Relaxed point defects in Ca2ScO3 (Immm)

Each is one defect in a periodic cell, named by the atoms that it adds and removes. Nearby atoms may have rearranged, and its site needn't be the most stable one. Unless it was free, the lattice is the bulk crystal's, which may come from another functional.

One interstitial He atom (Ca18HeO27Sc9), relaxed in r2SCAN with the lattice free:
55
Lattice="9.8352 0 0 -4.9176 7.018 -4.9783 4.9176 7.0221 4.9841" pbc="T T T"
O -3.284 6.97 -3.535
O -0.01 7.009 -3.451
O 3.276 7.009 -3.451
Ca -0.008 4.67 -3.304
Ca 3.275 4.67 -3.304
Ca 6.551 4.667 -3.306
Ca -0.004 9.345 -3.305
Ca 3.271 9.345 -3.305
Ca 1.633 7.012 -1.659
He 6.551 8.137 -1.718
Ca 1.633 11.689 -1.661
Ca -1.582 6.97 -1.648
Ca 4.848 6.97 -1.648
O 1.633 4.67 -1.508
O 4.912 4.664 -1.51
O 8.189 4.664 -1.51
O 1.633 9.354 -1.502
O 4.835 9.381 -1.495
O 8.266 9.381 -1.495
O 3.273 2.333 -0.001
O 9.828 2.333 -0.001
O 6.551 2.352 0.007
Sc 3.27 4.664 0.009
Sc 6.551 4.67 0.014
Sc 9.832 4.664 0.009
O 6.551 6.886 0.042
O 3.265 7.001 0.013
O 9.836 7.001 0.013
Sc 3.274 9.363 0.01
Sc 9.828 9.363 0.01
O 3.27 11.69 0.007
O 6.551 11.693 0.018
O 9.832 11.69 0.007
Sc 3.274 14.02 0.003
Sc 6.551 14.006 0.014
Sc 9.828 14.02 0.003
Sc 6.551 9.465 0.067
O 1.633 4.673 1.518
O 4.918 4.663 1.521
O 8.184 4.663 1.521
O 1.633 9.353 1.518
O 4.906 9.351 1.532
O 8.195 9.351 1.532
Ca 1.633 2.364 1.609
Ca 4.913 7.006 1.674
Ca 8.188 7.006 1.674
Ca 11.468 7.008 1.682
Ca 3.275 4.675 3.316
Ca 9.827 4.675 3.316
Ca 6.551 9.35 3.31
Ca 9.829 9.348 3.323
Ca 13.108 9.348 3.323
O 6.551 7.009 3.463
O 9.821 7.011 3.469
O 13.115 7.011 3.469

One interstitial Co atom (Ca24CoO36Sc12), relaxed in r2SCAN with the lattice free:
73
Lattice="-0.0491 -9.4201 -0.0382 -9.8488 4.6588 -0.0126 -0.0076 4.6696 -9.9622" pbc="T T T"
O -0.071 -2.544 -9.99
O -6.617 2.289 -9.991
O -3.316 2.274 -9.98
O -6.528 7.115 -9.95
Co -9.173 5.709 -9.386
O -1.875 -0.168 -8.511
O -8.256 0.017 -8.474
O -4.995 -0.041 -8.473
O -4.937 4.663 -8.469
O -1.67 4.654 -8.442
Ca -4.957 -2.405 -8.327
Ca -1.743 -2.449 -8.287
Ca -8.228 2.311 -8.304
Ca -4.953 2.316 -8.323
Ca -1.622 2.276 -8.32
O -8.042 4.63 -8.319
Ca -8.044 7.217 -8.092
Ca -0.056 -4.701 -6.661
Ca -3.322 -0.042 -6.673
Ca -9.856 4.682 -6.728
Ca -6.574 -0.005 -6.645
Ca -6.537 4.664 -6.617
Ca -3.283 4.652 -6.648
O -6.541 -2.385 -6.464
O -3.332 -2.404 -6.506
O -0.04 -2.35 -6.521
O -6.585 2.318 -6.511
O -3.293 2.308 -6.514
O -9.839 7.054 -6.431
O -4.969 -4.749 -5.014
O -1.697 -4.717 -5.02
Sc -8.259 -2.412 -4.986
Sc -4.948 -2.383 -4.994
Sc -1.67 -2.358 -5.004
O -8.242 -0.029 -5.018
O -4.944 -0.039 -4.995
O -1.659 -0.026 -5.011
Sc -8.238 2.308 -4.999
Sc -4.935 2.303 -4.991
Sc -1.643 2.311 -4.994
O -8.223 4.659 -4.996
O -0.065 -7.092 -3.494
O -6.589 -2.41 -3.494
O -3.31 -2.38 -3.478
O -0.029 -2.371 -3.473
O -6.583 2.311 -3.485
O -3.312 2.318 -3.488
Ca -3.352 -4.734 -3.372
Ca -0.04 -4.729 -3.371
Ca -6.597 -0.043 -3.341
Ca -3.309 -0.034 -3.334
Ca -0.013 -0.021 -3.331
Ca -6.576 4.659 -3.314
Ca -1.766 -7.145 -1.78
Ca -8.23 -2.436 -1.741
Ca -4.964 -2.368 -1.686
Ca -1.658 -2.374 -1.672
O -8.222 -0.16 -1.686
Ca -8.217 2.292 -1.669
Ca -4.952 2.325 -1.683
O -8.247 -4.757 -1.568
O -4.995 -4.725 -1.561
O -1.806 -4.74 -1.637
O -4.955 -0.022 -1.523
O -1.675 -0.021 -1.53
Sc -0.33 -5.107 -0.21
O -3.353 -7.118 -0.053
Sc -0.061 -9.382 -0.042
Sc -6.612 -4.731 -0.041
Sc -3.406 -4.746 -0.033
O -0.017 -2.005 -0.037
Sc -6.649 0.024 -0.021
Sc -3.317 0.001 -0.011

One interstitial C atom (CCa24O36Sc12), relaxed in r2SCAN with the lattice free:
73
Lattice="0 -9.3297 0 -9.8908 4.6648 0.0902 0.0914 -4.6648 -10.032" pbc="T T T"
O -3.202 -11.677 -9.978
Sc -3.199 -9.367 -9.986
O -3.199 -7.012 -9.99
O 0.09 -7.012 -10.015
Sc -3.199 -4.657 -9.986
Ca -7.95 -7.012 -8.553
O -8.119 -9.37 -8.503
O -4.858 -9.348 -8.457
O -1.554 -9.343 -8.498
O -8.119 -4.654 -8.503
O -4.858 -4.676 -8.457
O -1.554 -4.681 -8.498
Ca -1.516 -11.677 -8.34
Ca -4.82 -7.012 -8.326
Ca -1.569 -7.012 -8.33
Ca -8.17 -2.347 -8.278
Ca -4.872 -2.347 -8.296
O -9.222 -7.012 -6.962
Ca 0.035 -9.369 -6.687
Ca -6.554 -9.324 -6.651
Ca -6.554 -4.7 -6.651
Ca 0.035 -4.655 -6.687
Ca -3.243 -9.364 -6.639
Ca -3.243 -4.66 -6.639
O -6.435 -7.012 -6.49
O -3.262 -7.012 -6.493
O 0.011 -7.012 -6.515
O -6.586 -2.347 -6.463
O -3.431 -2.347 -6.408
C -0.355 -11.677 -6.161
Sc -8.323 -7.012 -4.954
Sc -4.931 -7.012 -4.974
Sc -1.641 -7.012 -4.974
O -8.219 -4.669 -4.951
O -4.937 -4.691 -4.971
Sc -4.988 -2.347 -4.96
O -8.219 -0.025 -4.951
O -4.937 -0.003 -4.971
O -1.7 -9.185 -4.916
O -1.7 -4.839 -4.916
Sc -8.234 -2.347 -4.944
Sc -1.743 -2.347 -4.856
O -6.594 -7.012 -3.452
O 0.018 -7.012 -3.495
O -3.306 -7.012 -3.446
O -6.58 -2.347 -3.447
O -3.362 -2.347 -3.39
Ca 0.001 -9.356 -3.339
Ca -6.595 -4.695 -3.286
Ca -3.318 -4.698 -3.267
Ca 0.001 -4.667 -3.339
O -0.021 -2.347 -3.301
Ca -6.595 0.001 -3.286
Ca -3.318 0.004 -3.267
Ca -1.645 -7.012 -1.653
Ca -8.226 -2.347 -1.671
Ca -4.941 -7.012 -1.629
Ca -4.919 -2.347 -1.644
Ca -1.65 -2.347 -1.605
Ca -8.241 2.318 -1.596
O -8.237 -4.677 -1.466
O -4.939 -4.691 -1.484
O -1.639 -4.687 -1.502
O -8.237 -0.017 -1.466
O -4.939 -0.003 -1.484
O -1.639 -0.007 -1.502
O -6.494 -2.347 -0.062
Sc -6.556 -4.733 0.021
O -9.866 -2.347 0.039
Sc -6.556 0.039 0.021
Sc -9.878 -0.01 0.07
O -6.586 2.318 0.06
Sc -9.878 4.646 0.07
